Relaxed structures from a DFT study of interstitial C at the Frank partial of interstitial type in Si (Fd-3m)

They can include metastable forms and reference structures, such as a clean host or a free molecule. Learned potentials proposed many of the starting structures, and made any amorphous part.

The defect in the dipole's cell (CSi624), relaxed in r2SCAN:
625
Lattice="20.0514 -20.3168 -0.0005 20.2121 20.3168 -0.0013 0 0 15.3992" pbc="T T T"
Si 25.351 -12.399 0.019
Si 18.65 -9.757 0.021
Si 14.121 -9.157 0.008
Si 20.901 -9.004 0.038
Si 14.141 -6.766 0.044
Si 28.001 0.582 0.038
Si 23.333 5.921 0.049
Si 25.564 6.805 0.02
Si 18.8 9.019 0.032
Si 21.047 9.774 0.011
Si 14.337 12.389 0.017
Si 25.367 -10.058 0.052
Si 27.653 -9.535 0.094
Si 27.649 -7.156 0.103
Si 20.938 -6.649 0.074
Si 29.912 -6.581 0.102
Si 23.223 -5.955 0.089
Si 16.377 -5.895 0.065
Si 29.935 -4.189 0.12
Si 23.292 -3.568 0.126
Si 16.395 -3.515 0.113
Si 25.597 -2.854 0.145
Si 11.804 -2.81 0.12
Si 18.676 -2.735 0.118
Si 21.049 2.753 0.108
Si 23.325 3.54 0.089
Si 16.456 3.601 0.128
Si 16.498 5.976 0.09
Si 9.775 6.557 0.126
Si 18.776 6.668 0.067
Si 12.041 7.136 0.11
Si 12.038 9.516 0.091
Si 14.323 10.047 0.052
Si 18.733 -0.364 0.177
Si 21.015 0.38 0.168
Si 14.169 2.892 0.159
Si 9.755 4.161 0.173
Si 25.725 -0.404 0.257
Si 14.182 0.472 0.274
Si 11.918 -0.293 0.427
C 29.663 0.307 1.004
Si 8.295 -1.334 1.477
Si 6.007 -1.133 1.604
Si 33.392 1.128 1.599
Si 33.68 -1.116 1.673
Si 5.942 1.128 1.66
Si 3.83 1.955 1.748
Si 22.078 18.353 1.742
Si 19.714 -19.147 1.767
Si 6.385 -4.76 1.844
Si 8.505 -3.629 1.843
Si 35.804 -1.934 1.752
Si 37.772 1.973 1.756
Si 22.126 16.012 1.838
Si 19.93 19.16 1.764
Si 24.11 -16.063 1.875
Si 17.546 -16.001 1.851
Si 19.742 -15.205 1.865
Si 26.438 -13.255 1.943
Si 13.066 -13.207 1.882
Si 19.748 -12.873 1.903
Si 15.253 -12.233 1.899
Si 21.984 -12.143 1.921
Si 15.272 -9.873 1.931
Si 10.812 -9.564 1.897
Si 17.502 -9.017 1.949
Si 10.859 -7.186 1.891
Si 33.328 -4.759 1.91
Si 35.613 -4.241 1.873
Si 31.055 1.35 1.887
Si 31.132 3.68 1.91
Si 6.356 4.737 1.9
Si 33.28 4.779 1.863
Si 26.727 6.064 1.946
Si 28.845 7.23 1.898
Si 22.197 9.036 1.938
Si 28.889 9.607 1.894
Si 24.423 9.899 1.917
Si 17.705 12.153 1.917
Si 24.431 12.255 1.885
Si 19.938 12.886 1.896
Si 13.254 13.237 1.946
Si 26.614 13.232 1.867
Si 19.932 15.218 1.858
Si 28.739 -10.449 2.022
Si 22.015 -9.805 1.958
Si 24.292 -9.176 1.978
Si 31.001 -7.505 2.021
Si 24.328 -6.809 2.009
Si 17.527 -6.653 1.986
Si 26.612 -6.19 2.032
Si 12.983 -6.027 1.972
Si 19.792 -5.877 2
Si 12.974 -3.591 2.034
Si 19.834 -3.513 2.036
Si 22.127 -2.78 2.046
Si 15.237 -2.734 2.044
Si 24.492 2.759 2.014
Si 19.893 3.53 2.029
Si 26.746 3.626 1.972
Si 19.921 5.894 1.993
Si 13.109 6.202 2.038
Si 22.182 6.674 1.972
Si 15.389 6.821 2.012
Si 8.691 7.489 2.036
Si 15.412 9.183 1.978
Si 17.685 9.817 1.954
Si 10.954 10.433 2.018
Si 26.682 -3.774 2.061
Si 28.988 -3.183 2.112
Si 22.183 -0.404 2.084
Si 17.587 0.421 2.109
Si 24.469 0.361 2.117
Si 17.604 2.797 2.054
Si 10.791 3.155 2.133
Si 13.071 3.796 2.075
Si 15.317 -0.34 2.169
Si 10.875 0.718 2.428
Si 29.271 -0.783 2.518
Si 8.82 -0.063 3.34
Si 34.526 1.909 3.523
Si 5.028 -1.922 3.551
Si 36.713 1.171 3.646
Si 7.141 1.597 3.581
Si 20.736 -18.344 3.692
Si 32.705 -1.634 3.697
Si 2.872 -1.155 3.656
Si 36.815 -1.142 3.681
Si 2.826 1.157 3.672
Si 18.907 18.361 3.687
Si 20.82 -16.002 3.784
Si 23.039 -15.264 3.802
Si 16.445 -15.241 3.779
Si 16.42 -12.915 3.817
Si 23.074 -12.95 3.842
Si 18.635 -12.103 3.831
Si 11.958 -10.22 3.826
Si 9.71 -6.533 3.806
Si 5.179 -4.21 3.759
Si 9.728 -4.143 3.791
Si 32.277 -3.898 3.85
Si 31.071 0.002 3.779
Si 7.439 3.881 3.822
Si 29.941 4.226 3.835
Si 34.486 4.206 3.769
Si 29.977 6.603 3.837
Si 32.122 7.734 3.813
Si 25.582 9.191 3.843
Si 27.741 10.263 3.819
Si 21.05 12.115 3.823
Si 27.785 12.626 3.797
Si 23.262 12.927 3.806
Si 16.614 12.957 3.838
Si 23.223 15.248 3.769
Si 16.64 15.273 3.798
Si 18.853 16.016 3.778
Si 25.354 -12.393 3.867
Si 25.375 -10.049 3.901
Si 18.649 -9.76 3.869
Si 27.66 -9.522 3.942
Si 14.12 -9.158 3.859
Si 20.9 -9.008 3.885
Si 14.14 -6.766 3.894
Si 20.934 -6.655 3.92
Si 23.215 -5.964 3.935
Si 16.377 -5.895 3.914
Si 27.91 2.844 3.915
Si 23.33 3.536 3.936
Si 23.335 5.917 3.898
Si 16.498 5.976 3.939
Si 18.777 6.669 3.915
Si 25.567 6.798 3.871
Si 18.8 9.02 3.881
Si 12.039 9.516 3.941
Si 21.047 9.774 3.859
Si 14.324 10.044 3.903
Si 14.34 12.385 3.871
Si 27.667 -7.138 3.955
Si 29.936 -6.576 3.97
Si 29.966 -4.187 4.018
Si 23.273 -3.586 3.965
Si 16.395 -3.515 3.96
Si 25.566 -2.874 3.984
Si 11.803 -2.81 3.969
Si 18.676 -2.735 3.963
Si 18.739 -0.364 4.02
Si 21.025 0.379 4.004
Si 21.052 2.752 3.953
Si 14.168 2.891 4.008
Si 16.456 3.601 3.976
Si 9.754 4.16 4.024
Si 9.775 6.556 3.976
Si 12.04 7.135 3.96
Si 25.602 -0.448 4.06
Si 27.891 0.319 4.134
Si 14.18 0.471 4.121
Si 11.916 -0.294 4.275
Si 8.292 -1.333 5.327
Si 6.004 -1.132 5.454
Si 5.937 1.128 5.511
Si 33.755 1.148 5.54
Si 19.701 -19.144 5.603
Si 33.836 -1.115 5.627
Si 31.486 1.377 5.597
Si 3.823 1.955 5.6
Si 37.755 1.975 5.586
Si 22.072 18.357 5.588
Si 19.921 19.161 5.612
Si 24.109 -16.063 5.724
Si 17.545 -15.999 5.699
Si 19.742 -15.207 5.713
Si 13.084 -13.201 5.731
Si 15.266 -12.227 5.748
Si 10.81 -9.563 5.749
Si 10.858 -7.186 5.741
Si 6.384 -4.758 5.694
Si 35.642 -4.256 5.735
Si 8.504 -3.628 5.693
Si 35.92 -1.962 5.655
Si 31.188 3.682 5.72
Si 6.355 4.738 5.749
Si 33.31 4.79 5.71
Si 24.43 12.255 5.733
Si 19.937 12.887 5.744
Si 26.613 13.233 5.718
Si 19.932 15.218 5.706
Si 22.124 16.016 5.686
Si 26.438 -13.254 5.791
Si 19.748 -12.875 5.752
Si 21.983 -12.146 5.769
Si 15.276 -9.87 5.78
Si 22.011 -9.809 5.807
Si 24.288 -9.182 5.827
Si 17.505 -9.015 5.797
Si 17.527 -6.653 5.834
Si 12.982 -6.027 5.822
Si 19.79 -5.879 5.848
Si 33.352 -4.756 5.766
Si 26.734 3.614 5.837
Si 19.92 5.893 5.841
Si 26.719 6.056 5.8
Si 22.181 6.673 5.82
Si 28.827 7.244 5.76
Si 22.196 9.035 5.786
Si 15.412 9.182 5.83
Si 28.881 9.617 5.751
Si 17.685 9.817 5.803
Si 24.423 9.898 5.764
Si 17.705 12.154 5.766
Si 13.264 13.239 5.801
Si 28.741 -10.445 5.871
Si 31.012 -7.51 5.88
Si 24.316 -6.817 5.858
Si 26.598 -6.198 5.879
Si 26.643 -3.787 5.906
Si 12.973 -3.591 5.883
Si 19.829 -3.515 5.883
Si 22.121 -2.784 5.892
Si 15.236 -2.735 5.892
Si 22.166 -0.407 5.934
Si 17.603 2.796 5.901
Si 24.48 2.753 5.868
Si 19.892 3.529 5.875
Si 13.071 3.795 5.924
Si 13.109 6.201 5.887
Si 15.39 6.819 5.862
Si 8.691 7.492 5.885
Si 10.959 10.431 5.871
Si 28.922 -3.145 5.953
Si 15.315 -0.34 6.015
Si 17.585 0.42 5.952
Si 24.444 0.354 5.966
Si 10.79 3.153 5.982
Si 28.856 -0.689 6.197
Si 10.876 0.717 6.278
Si 8.819 -0.062 7.189
Si 30.848 0.045 7.342
Si 5.021 -1.919 7.4
Si 7.138 1.597 7.43
Si 20.715 -18.345 7.543
Si 32.549 -1.599 7.486
Si 2.863 -1.155 7.508
Si 2.809 1.158 7.521
Si 36.835 1.17 7.55
Si 34.695 1.952 7.478
Si 20.818 -16.003 7.634
Si 16.465 -15.223 7.634
Si 5.178 -4.207 7.609
Si 9.729 -4.142 7.641
Si 36.882 -1.143 7.577
Si 34.511 4.24 7.631
Si 23.221 15.252 7.616
Si 18.865 16.01 7.636
Si 18.957 18.352 7.567
Si 23.037 -15.266 7.652
Si 23.072 -12.952 7.692
Si 16.432 -12.902 7.669
Si 25.352 -12.396 7.717
Si 18.644 -12.097 7.682
Si 11.957 -10.226 7.673
Si 18.651 -9.756 7.719
Si 14.119 -9.161 7.707
Si 20.9 -9.009 7.735
Si 14.139 -6.769 7.743
Si 9.71 -6.531 7.657
Si 32.262 -3.888 7.678
Si 7.438 3.881 7.671
Si 29.961 4.183 7.658
Si 23.329 5.916 7.748
Si 29.985 6.573 7.665
Si 25.561 6.798 7.72
Si 32.123 7.726 7.656
Si 18.799 9.019 7.73
Si 25.579 9.192 7.692
Si 21.045 9.775 7.707
Si 27.736 10.267 7.675
Si 21.049 12.116 7.672
Si 14.344 12.385 7.725
Si 27.783 12.629 7.65
Si 23.259 12.932 7.651
Si 16.621 12.95 7.696
Si 16.652 15.264 7.662
Si 25.371 -10.052 7.75
Si 27.657 -9.526 7.79
Si 27.657 -7.143 7.8
Si 20.928 -6.658 7.77
Si 29.923 -6.567 7.808
Si 23.207 -5.97 7.785
Si 16.374 -5.897 7.763
Si 29.947 -4.169 7.842
Si 23.253 -3.594 7.817
Si 16.391 -3.517 7.809
Si 25.539 -2.884 7.836
Si 11.805 -2.81 7.819
Si 18.671 -2.738 7.812
Si 21.042 2.751 7.803
Si 27.896 2.833 7.776
Si 23.318 3.534 7.786
Si 16.457 3.598 7.825
Si 16.498 5.973 7.788
Si 9.775 6.555 7.824
Si 18.776 6.668 7.764
Si 12.041 7.132 7.81
Si 12.041 9.511 7.791
Si 14.325 10.043 7.755
Si 25.531 -0.459 7.936
Si 18.724 -0.366 7.867
Si 21 0.378 7.85
Si 14.169 2.891 7.857
Si 9.753 4.159 7.872
Si 27.791 0.309 8.036
Si 14.185 0.471 7.972
Si 11.919 -0.294 8.126
Si 8.291 -1.332 9.175
Si 6.003 -1.132 9.302
Si 33.66 1.146 9.348
Si 31.372 1.343 9.286
Si 33.727 -1.117 9.417
Si 5.931 1.128 9.359
Si 3.816 1.954 9.448
Si 19.733 -19.146 9.489
Si 6.383 -4.755 9.544
Si 8.504 -3.626 9.542
Si 35.837 -1.95 9.477
Si 37.798 1.981 9.495
Si 22.131 16.012 9.541
Si 22.091 18.353 9.455
Si 19.946 19.161 9.489
Si 24.106 -16.065 9.575
Si 17.554 -15.994 9.557
Si 19.749 -15.204 9.567
Si 26.435 -13.256 9.641
Si 13.08 -13.203 9.578
Si 19.75 -12.873 9.604
Si 15.262 -12.229 9.596
Si 21.984 -12.147 9.621
Si 15.274 -9.872 9.63
Si 10.812 -9.567 9.596
Si 17.502 -9.018 9.647
Si 10.86 -7.188 9.59
Si 33.331 -4.745 9.608
Si 35.625 -4.252 9.579
Si 31.185 3.654 9.557
Si 6.353 4.736 9.599
Si 33.302 4.787 9.56
Si 26.716 6.062 9.647
Si 28.84 7.222 9.598
Si 22.193 9.038 9.635
Si 28.888 9.602 9.594
Si 24.415 9.911 9.606
Si 17.71 12.148 9.622
Si 24.426 12.264 9.578
Si 19.942 12.883 9.598
Si 13.253 13.246 9.644
Si 26.611 13.238 9.568
Si 19.939 15.214 9.563
Si 28.738 -10.45 9.719
Si 22.008 -9.812 9.657
Si 24.284 -9.187 9.677
Si 31.002 -7.512 9.717
Si 24.308 -6.824 9.707
Si 17.522 -6.656 9.684
Si 26.588 -6.21 9.727
Si 12.984 -6.028 9.672
Si 19.784 -5.883 9.698
Si 26.626 -3.801 9.75
Si 12.975 -3.591 9.734
Si 19.818 -3.519 9.734
Si 22.103 -2.79 9.743
Si 15.239 -2.735 9.744
Si 24.466 2.752 9.718
Si 19.886 3.529 9.726
Si 26.723 3.622 9.685
Si 19.916 5.893 9.691
Si 13.109 6.199 9.738
Si 22.175 6.675 9.668
Si 15.391 6.816 9.711
Si 8.69 7.488 9.734
Si 15.414 9.178 9.678
Si 17.687 9.813 9.655
Si 10.955 10.428 9.715
Si 28.905 -3.164 9.786
Si 22.119 -0.412 9.788
Si 17.592 0.42 9.81
Si 24.371 0.353 9.82
Si 17.601 2.796 9.752
Si 10.791 3.153 9.832
Si 13.072 3.794 9.774
Si 15.32 -0.341 9.869
Si 28.843 -0.715 10.001
Si 10.876 0.717 10.127
Si 8.82 -0.062 11.037
Si 30.817 0.074 11.138
Si 5.036 -1.92 11.256
Si 32.505 -1.59 11.322
Si 7.139 1.597 11.277
Si 34.58 1.926 11.321
Si 20.739 -18.343 11.416
Si 2.882 -1.154 11.367
Si 36.818 -1.146 11.406
Si 2.828 1.157 11.385
Si 36.748 1.168 11.396
Si 18.91 18.355 11.407
Si 20.819 -16.002 11.49
Si 23.038 -15.267 11.504
Si 16.455 -15.232 11.484
Si 23.07 -12.954 11.544
Si 16.423 -12.909 11.519
Si 18.636 -12.103 11.532
Si 11.959 -10.225 11.522
Si 9.71 -6.531 11.504
Si 5.181 -4.209 11.462
Si 9.729 -4.142 11.489
Si 32.238 -3.885 11.524
Si 7.438 3.881 11.52
Si 29.968 4.165 11.503
Si 34.498 4.225 11.478
Si 29.994 6.561 11.512
Si 25.546 6.832 11.549
Si 32.124 7.727 11.505
Si 25.572 9.214 11.53
Si 27.741 10.266 11.515
Si 21.052 12.113 11.526
Si 27.786 12.628 11.495
Si 23.263 12.927 11.506
Si 16.615 12.953 11.542
Si 23.225 15.247 11.471
Si 16.645 15.268 11.505
Si 18.858 16.011 11.482
Si 25.35 -12.4 11.567
Si 25.366 -10.058 11.6
Si 18.646 -9.761 11.569
Si 27.652 -9.535 11.639
Si 14.12 -9.16 11.558
Si 20.894 -9.015 11.585
Si 27.647 -7.156 11.649
Si 14.141 -6.768 11.594
Si 20.921 -6.664 11.62
Si 29.915 -6.589 11.65
Si 23.198 -5.98 11.635
Si 16.377 -5.896 11.615
Si 27.885 2.84 11.612
Si 23.309 3.54 11.633
Si 23.326 5.924 11.595
Si 16.498 5.974 11.64
Si 18.776 6.667 11.617
Si 18.8 9.018 11.583
Si 12.039 9.513 11.639
Si 21.047 9.773 11.56
Si 14.324 10.041 11.599
Si 14.34 12.381 11.564
Si 29.926 -4.2 11.673
Si 23.241 -3.603 11.665
Si 16.395 -3.515 11.663
Si 25.522 -2.905 11.682
Si 11.805 -2.81 11.669
Si 18.676 -2.736 11.669
Si 18.735 -0.364 11.733
Si 21.018 0.38 11.728
Si 21.038 2.753 11.654
Si 14.169 2.891 11.709
Si 16.457 3.599 11.677
Si 9.753 4.159 11.722
Si 9.774 6.555 11.674
Si 12.04 7.133 11.658
Si 25.485 -0.477 11.758
Si 27.718 0.291 11.767
Si 14.183 0.471 11.822
Si 11.919 -0.294 11.975
Si 8.3 -1.332 13.027
Si 6.013 -1.132 13.157
Si 5.947 1.128 13.214
Si 33.554 1.143 13.22
Si 31.24 1.304 13.202
Si 19.699 -19.146 13.33
Si 35.802 -1.944 13.327
Si 33.681 -1.119 13.263
Si 3.836 1.956 13.304
Si 37.751 1.972 13.333
Si 22.078 18.354 13.295
Si 19.929 19.16 13.32
Si 24.111 -16.062 13.426
Si 17.539 -16.002 13.407
Si 19.737 -15.211 13.418
Si 13.077 -13.207 13.427
Si 15.259 -12.23 13.447
Si 10.812 -9.562 13.444
Si 10.859 -7.185 13.439
Si 6.387 -4.759 13.394
Si 33.335 -4.764 13.435
Si 35.62 -4.25 13.423
Si 8.506 -3.628 13.392
Si 31.182 3.639 13.416
Si 6.356 4.737 13.45
Si 33.297 4.781 13.407
Si 28.846 7.232 13.438
Si 28.89 9.608 13.439
Si 24.431 12.256 13.435
Si 19.938 12.885 13.447
Si 26.615 13.232 13.417
Si 19.933 15.216 13.41
Si 22.126 16.012 13.39
Si 26.437 -13.255 13.492
Si 19.74 -12.88 13.455
Si 21.975 -12.156 13.472
Si 15.275 -9.871 13.48
Si 21.997 -9.823 13.508
Si 24.27 -9.205 13.528
Si 17.504 -9.015 13.498
Si 17.528 -6.652 13.537
Si 12.983 -6.027 13.521
Si 26.685 3.712 13.469
Si 19.919 5.894 13.544
Si 26.702 6.117 13.466
Si 22.179 6.675 13.522
Si 22.196 9.037 13.487
Si 15.412 9.182 13.528
Si 17.685 9.816 13.505
Si 24.422 9.9 13.465
Si 17.705 12.152 13.469
Si 13.253 13.233 13.484
Si 28.737 -10.45 13.57
Si 31 -7.512 13.567
Si 24.286 -6.848 13.558
Si 26.559 -6.252 13.579
Si 19.793 -5.876 13.551
Si 26.575 -3.863 13.599
Si 12.974 -3.591 13.584
Si 19.835 -3.511 13.59
Si 28.827 -3.254 13.603
Si 22.13 -2.778 13.604
Si 15.237 -2.735 13.595
Si 28.686 -0.839 13.622
Si 17.602 2.797 13.605
Si 24.47 2.77 13.558
Si 19.89 3.53 13.581
Si 13.072 3.796 13.624
Si 13.109 6.202 13.588
Si 15.39 6.82 13.562
Si 8.69 7.489 13.584
Si 10.954 10.429 13.566
Si 22.185 -0.399 13.664
Si 15.315 -0.34 13.72
Si 17.585 0.421 13.662
Si 24.476 0.369 13.712
Si 10.791 3.155 13.682
Si 10.88 0.718 13.977
Si 30.585 -0.27 14.84
Si 8.826 -0.064 14.89
Si 5.029 -1.922 15.101
Si 7.149 1.598 15.131
Si 20.734 -18.345 15.248
Si 32.474 -1.66 15.164
Si 2.873 -1.156 15.208
Si 36.826 -1.145 15.238
Si 2.824 1.156 15.224
Si 36.718 1.166 15.245
Si 34.537 1.916 15.166
Si 18.914 18.356 15.246
Si 20.819 -16.003 15.336
Si 16.441 -15.236 15.336
Si 5.18 -4.21 15.309
Si 9.73 -4.144 15.34
Si 29.978 4.211 15.344
Si 34.481 4.216 15.33
Si 27.787 12.624 15.347
Si 23.224 15.248 15.319
Si 18.853 16.013 15.33
Si 23.037 -15.266 15.353
Si 23.07 -12.954 15.393
Si 16.418 -12.911 15.37
Si 18.634 -12.1 15.383
Si 11.96 -10.217 15.371
Si 9.71 -6.533 15.355
Si 32.254 -3.946 15.361
Si 27.865 3 15.36
Si 7.441 3.882 15.371
Si 30 6.59 15.362
Si 32.128 7.739 15.353
Si 25.581 9.195 15.393
Si 27.743 10.26 15.367
Si 21.051 12.115 15.374
Si 23.262 12.927 15.356
Si 16.613 12.958 15.391
Si 16.637 15.273 15.353
